Relaxed structures: Fm-3m RbF(100) on Fm-3m RbH(100)

9 cells of RbF(100) on 8 of RbH(100), with [01-1] along [001]; the film is strained by +0.6% and +0.6% in the plane and +0.0% along its normal. The learned potential PET-MAD placed the film on the substrate, for up to three pairs of terminations. DFT then relaxed up to 6 Å on each side of the interface, with the rest of the substrate held and the rest of the film rigid, and the same atoms of each slab alone.

The interface (63 F, 56 H and 119 Rb atoms), relaxed in r2SCAN+rVV10:
238
Lattice="8.4297 8.4297 0 -8.4297 8.4297 0 0 0 51.2" pbc="T T F"
Rb -0.001 4.213 6.74
Rb 4.214 4.214 6.74
Rb -4.216 8.428 6.74
Rb -0.001 8.428 6.74
Rb 4.214 8.428 6.74
Rb 8.428 8.428 6.74
Rb -0.001 12.643 6.74
Rb 4.214 12.643 6.74
H 2.102 2.103 6.814
H -2.113 6.318 6.814
H 2.102 6.318 6.814
H 6.317 6.318 6.814
H -2.113 10.533 6.814
H 2.102 10.533 6.814
H 6.317 10.533 6.814
H 2.102 14.748 6.814
H -0.002 0.002 9.705
Rb -2.098 2.116 9.72
Rb 2.117 2.116 9.72
H -4.217 4.217 9.705
H -0.002 4.217 9.705
H 4.213 4.217 9.705
Rb -6.313 6.331 9.72
Rb -2.098 6.331 9.72
Rb 2.117 6.33 9.72
Rb 6.332 6.331 9.72
H -4.217 8.431 9.705
H -0.002 8.431 9.705
H 4.213 8.431 9.705
Rb -2.098 10.545 9.72
Rb 2.117 10.545 9.72
H -0.002 12.646 9.705
Rb 0 0 12.7
H -2.107 2.107 12.7
H 2.107 2.107 12.7
Rb -4.215 4.215 12.7
Rb 0 4.215 12.7
Rb 4.215 4.215 12.7
H -6.322 6.322 12.7
H -2.107 6.322 12.7
H 2.107 6.322 12.7
H 6.322 6.322 12.7
Rb -4.215 8.43 12.7
Rb 0 8.43 12.7
Rb 4.215 8.43 12.7
H -2.107 10.537 12.7
H 2.107 10.537 12.7
Rb 0 12.645 12.7
H 0 0 15.68
Rb -2.107 2.107 15.68
Rb 2.107 2.107 15.68
H -4.215 4.215 15.68
H 0 4.215 15.68
H 4.215 4.215 15.68
Rb -6.322 6.322 15.68
Rb -2.107 6.322 15.68
Rb 2.107 6.322 15.68
Rb 6.322 6.322 15.68
H -4.215 8.43 15.68
H 0 8.43 15.68
H 4.215 8.43 15.68
Rb -2.107 10.537 15.68
Rb 2.107 10.537 15.68
H 0 12.645 15.68
Rb 0 0 18.66
H -2.107 2.107 18.66
H 2.107 2.107 18.66
Rb -4.215 4.215 18.66
Rb 0 4.215 18.66
Rb 4.215 4.215 18.66
H -6.322 6.322 18.66
H -2.107 6.322 18.66
H 2.107 6.322 18.66
H 6.322 6.322 18.66
Rb -4.215 8.43 18.66
Rb 0 8.43 18.66
Rb 4.215 8.43 18.66
H -2.107 10.537 18.66
H 2.107 10.537 18.66
Rb 0 12.645 18.66
Rb -2.062 2.139 21.58
Rb 2.093 6.291 21.576
H -4.21 8.427 21.608
H 4.225 8.431 21.574
H 8.404 8.43 21.649
Rb 2.09 10.568 21.574
H 4.226 12.611 21.646
Rb -2.061 14.722 21.579
H 0.008 4.223 21.663
H 4.227 4.248 21.655
Rb -6.3 6.341 21.665
Rb -2.12 6.345 21.66
H 0.045 8.429 21.655
Rb -6.295 10.517 21.671
Rb -2.125 10.51 21.663
H 0.004 12.632 21.66
Rb 4.238 8.435 24.327
H -2.08 2.121 24.549
H 2.123 6.317 24.548
H 2.123 10.544 24.546
Rb 0.006 4.242 24.64
Rb 4.234 4.381 24.649
H -6.295 6.334 24.576
H -2.126 6.344 24.582
Rb 0.185 8.426 24.634
H -6.292 10.514 24.586
H -2.122 10.503 24.589
Rb 4.229 12.498 24.622
Rb -0.006 12.607 24.634
H -2.077 14.743 24.55
Rb -4.198 8.426 24.683
Rb 8.293 8.43 24.658
F 4.307 5.568 27.62
F -4.125 8.438 27.638
F 1.433 8.443 27.629
F 7.176 8.445 27.616
F 4.306 11.308 27.635
Rb -1.347 2.785 27.672
Rb -4.11 5.683 27.703
Rb 1.538 5.665 27.666
Rb -6.876 8.446 27.707
Rb -1.372 8.45 27.714
Rb -4.111 11.192 27.707
Rb 1.541 11.226 27.665
Rb -1.344 14.107 27.668
F 1.453 2.876 27.817
F -1.247 5.58 27.785
Rb 4.306 8.443 27.753
F -1.248 11.317 27.781
F 1.456 14.02 27.824
F 4.314 8.44 30.445
F -1.334 2.797 30.485
Rb 1.489 2.844 30.502
F -4.109 5.648 30.47
Rb -1.281 5.612 30.49
Rb 4.312 5.606 30.47
F 1.532 5.662 30.488
F -6.913 8.445 30.473
Rb -4.12 8.44 30.504
F -1.326 8.445 30.47
Rb 1.48 8.441 30.471
Rb 7.147 8.443 30.469
F -4.109 11.235 30.469
F 1.531 11.224 30.487
Rb -1.282 11.276 30.491
Rb 4.313 11.277 30.474
Rb 1.487 14.043 30.507
F -1.337 14.091 30.485
Rb -1.304 2.824 33.278
F 1.506 2.823 33.278
Rb -4.114 5.633 33.278
F -1.304 5.633 33.278
Rb 1.506 5.633 33.278
F 4.316 5.633 33.278
Rb -6.924 8.443 33.278
F -4.114 8.443 33.278
Rb -1.304 8.443 33.278
F 1.506 8.443 33.278
Rb 4.316 8.443 33.278
F 7.126 8.443 33.278
Rb -4.114 11.253 33.278
F -1.304 11.253 33.278
Rb 1.506 11.253 33.278
F 4.316 11.253 33.278
Rb -1.304 14.063 33.278
F 1.506 14.063 33.278
F -1.304 2.824 36.072
Rb 1.506 2.823 36.072
F -4.114 5.633 36.072
Rb -1.304 5.633 36.072
F 1.506 5.633 36.072
Rb 4.316 5.633 36.072
F -6.924 8.443 36.072
Rb -4.114 8.443 36.072
F -1.304 8.443 36.072
Rb 1.506 8.443 36.072
F 4.316 8.443 36.072
Rb 7.126 8.443 36.072
F -4.114 11.253 36.072
Rb -1.304 11.253 36.072
F 1.506 11.253 36.072
Rb 4.316 11.253 36.072
F -1.304 14.063 36.072
Rb 1.506 14.063 36.072
Rb -1.304 2.824 38.867
F 1.506 2.823 38.867
Rb -4.114 5.633 38.867
F -1.304 5.633 38.867
Rb 1.506 5.633 38.867
F 4.316 5.633 38.867
Rb -6.924 8.443 38.867
F -4.114 8.443 38.867
Rb -1.304 8.443 38.867
F 1.506 8.443 38.867
Rb 4.316 8.443 38.867
F 7.126 8.443 38.867
Rb -4.114 11.253 38.867
F -1.304 11.253 38.867
Rb 1.506 11.253 38.867
F 4.316 11.253 38.867
Rb -1.304 14.063 38.867
F 1.506 14.063 38.867
F -1.306 2.826 41.688
Rb 1.516 2.832 41.659
F -4.116 5.636 41.688
Rb -1.294 5.642 41.659
F 1.504 5.636 41.688
Rb 4.326 5.642 41.659
F -6.926 8.446 41.688
F -1.306 8.446 41.688
F 4.314 8.446 41.688
Rb -4.104 8.452 41.659
Rb 1.516 8.452 41.659
Rb 7.135 8.452 41.659
F -4.116 11.256 41.688
Rb -1.294 11.261 41.659
F 1.504 11.256 41.688
Rb 4.326 11.261 41.659
F -1.306 14.066 41.688
Rb 1.516 14.071 41.659
F 1.504 2.822 44.407
F -1.306 5.632 44.407
F 4.314 5.632 44.407
F -4.116 8.441 44.407
F 1.504 8.441 44.407
F 7.124 8.441 44.407
F -1.306 11.251 44.407
F 4.314 11.251 44.407
F 1.504 14.061 44.407
Rb -1.305 2.824 44.459
Rb -4.115 5.634 44.459
Rb 1.505 5.634 44.459
Rb -6.925 8.444 44.459
Rb -1.305 8.444 44.459
Rb 4.315 8.444 44.459
Rb -4.115 11.253 44.459
Rb 1.505 11.253 44.459
Rb -1.305 14.063 44.459

The strained slab of Fm-3m RbF(100) alone (63 F and 63 Rb atoms), relaxed in r2SCAN+rVV10:
126
Lattice="8.4297 8.4297 0 -8.4297 8.4297 0 0 0 30.24" pbc="T T F"
Rb -1.301 2.824 6.731
Rb -4.111 5.633 6.731
Rb 1.509 5.633 6.731
Rb -6.92 8.443 6.731
Rb -1.301 8.443 6.731
Rb 4.319 8.443 6.731
Rb -4.111 11.253 6.731
Rb 1.509 11.253 6.731
Rb -1.301 14.063 6.731
F 1.508 2.823 6.784
F -1.301 5.633 6.784
F 4.318 5.633 6.784
F -4.111 8.443 6.784
F 1.508 8.443 6.784
F 7.128 8.443 6.784
F -1.301 11.253 6.784
F 4.318 11.253 6.784
F 1.509 14.063 6.784
F -1.302 2.824 9.508
Rb 1.51 2.824 9.538
F -4.112 5.634 9.508
Rb -1.3 5.633 9.538
F 1.508 5.634 9.508
Rb 4.32 5.633 9.538
F -6.921 8.444 9.508
Rb -4.109 8.443 9.538
F -1.302 8.444 9.508
Rb 1.51 8.443 9.538
F 4.318 8.444 9.508
Rb 7.13 8.443 9.538
F -4.111 11.254 9.508
Rb -1.3 11.253 9.538
F 1.508 11.254 9.508
Rb 4.32 11.253 9.538
F -1.302 14.064 9.508
Rb 1.51 14.063 9.538
Rb -1.299 2.823 12.327
F 1.511 2.823 12.327
Rb -4.109 5.633 12.327
F -1.299 5.633 12.327
Rb 1.511 5.633 12.327
F 4.321 5.633 12.327
Rb -6.919 8.443 12.327
F -4.109 8.443 12.327
Rb -1.299 8.443 12.327
F 1.511 8.443 12.327
Rb 4.321 8.443 12.327
F 7.131 8.443 12.327
Rb -4.109 11.252 12.327
F -1.299 11.252 12.327
Rb 1.511 11.252 12.327
F 4.321 11.252 12.327
Rb -1.299 14.062 12.327
F 1.511 14.062 12.327
F -1.299 2.823 15.122
Rb 1.511 2.823 15.122
F -4.109 5.633 15.122
Rb -1.299 5.633 15.122
F 1.511 5.633 15.122
Rb 4.321 5.633 15.122
F -6.919 8.443 15.122
Rb -4.109 8.443 15.122
F -1.299 8.443 15.122
Rb 1.511 8.443 15.122
F 4.321 8.443 15.122
Rb 7.131 8.443 15.122
F -4.109 11.252 15.122
Rb -1.299 11.252 15.122
F 1.511 11.252 15.122
Rb 4.321 11.252 15.122
F -1.299 14.062 15.122
Rb 1.511 14.062 15.122
Rb -1.299 2.823 17.916
F 1.511 2.823 17.916
Rb -4.109 5.633 17.916
F -1.299 5.633 17.916
Rb 1.511 5.633 17.916
F 4.321 5.633 17.916
Rb -6.919 8.443 17.916
F -4.109 8.443 17.916
Rb -1.299 8.443 17.916
F 1.511 8.443 17.916
Rb 4.321 8.443 17.916
F 7.131 8.443 17.916
Rb -4.109 11.252 17.916
F -1.299 11.252 17.916
Rb 1.511 11.252 17.916
F 4.321 11.252 17.916
Rb -1.299 14.062 17.916
F 1.511 14.062 17.916
F -1.301 2.826 20.738
Rb 1.521 2.831 20.708
F -4.111 5.636 20.738
Rb -1.289 5.641 20.708
F 1.509 5.636 20.738
Rb 4.331 5.641 20.708
F -6.92 8.445 20.738
F -1.301 8.445 20.738
F 4.319 8.445 20.738
Rb -4.099 8.451 20.708
Rb 1.521 8.451 20.708
Rb 7.14 8.451 20.708
F -4.111 11.255 20.738
Rb -1.289 11.261 20.708
F 1.509 11.255 20.738
Rb 4.331 11.261 20.708
F -1.301 14.065 20.738
Rb 1.521 14.071 20.708
Rb -1.3 2.823 23.509
F 1.509 2.821 23.457
Rb -4.109 5.633 23.509
F -1.301 5.631 23.457
Rb 1.51 5.633 23.509
F 4.319 5.631 23.457
Rb -6.919 8.443 23.509
F -4.111 8.441 23.457
Rb -1.3 8.443 23.509
F 1.509 8.441 23.457
Rb 4.32 8.443 23.509
F 7.129 8.441 23.457
Rb -4.11 11.253 23.509
F -1.301 11.251 23.457
Rb 1.51 11.253 23.509
F 4.319 11.251 23.457
Rb -1.3 14.062 23.509
F 1.509 14.061 23.457
